Relaxed structures from a DFT study of the gas-phase silylation RhCl3 + Si2H6 → Rh(SiH3)Cl2 + SiH3Cl

They can include metastable forms and fragments. Learned potentials proposed many of the starting structures.

A free molecule (2 Cl, 3 H, 1 Rh and 1 Si atoms, triplet), relaxed in ωB97X-D3(BJ):
7
pbc="F F F"
Rh -1.08 -1.084 0.054
Cl -1.815 0.228 1.675
Cl -0.358 -2.396 -1.553
Si 0.566 0.586 -0.014
H -0.07 1.871 -0.377
H 1.256 0.644 1.292
H 1.501 0.15 -1.076

A free molecule (2 Cl, 3 H, 1 Rh and 1 Si atoms, singlet), relaxed in ωB97X-D3(BJ):
7
pbc="F F F"
Rh 0.876 -0.438 1.212
Cl -0.716 0.593 2.28
Cl 0.115 -2.381 0.595
Si 0.023 0.41 -0.716
H 0.272 1.875 -0.654
H 0.842 -0.179 -1.808
H -1.412 0.12 -0.909

The products' complex (3 Cl, 6 H, 1 Rh and 2 Si atoms, singlet), relaxed in ωB97X-D3(BJ):
12
pbc="F F F"
Rh -0.403 -0.997 0.275
Cl -0.607 -0.948 2.526
Cl 1.406 -2.345 0.441
Cl -0.623 1.979 -1.907
Si -1.288 0.165 -1.35
H -2.426 -0.181 -2.216
H -0.17 -1.022 -1.452
H -1.771 0.078 0.208
Si 1.243 0.547 0.829
H 2.145 0.178 1.929
H 1.998 0.756 -0.431
H 0.495 1.789 1.148

The reactants' complex (3 Cl, 6 H, 1 Rh and 2 Si atoms, singlet), relaxed in ωB97X-D3(BJ):
12
pbc="F F F"
Rh 0.509 -0.343 1.141
Cl 2.538 -0.112 2.065
Cl -0.366 -0.915 3.124
Cl -0.065 1.814 1.211
Si 0.655 0.302 -1.434
H 0.944 1.712 -1.744
H 1.196 -0.643 -2.439
H 1.58 -0.031 -0.217
Si -1.43 -0.27 -0.676
H -2.445 0.782 -0.506
H -1.151 -0.789 0.773
H -1.964 -1.505 -1.297
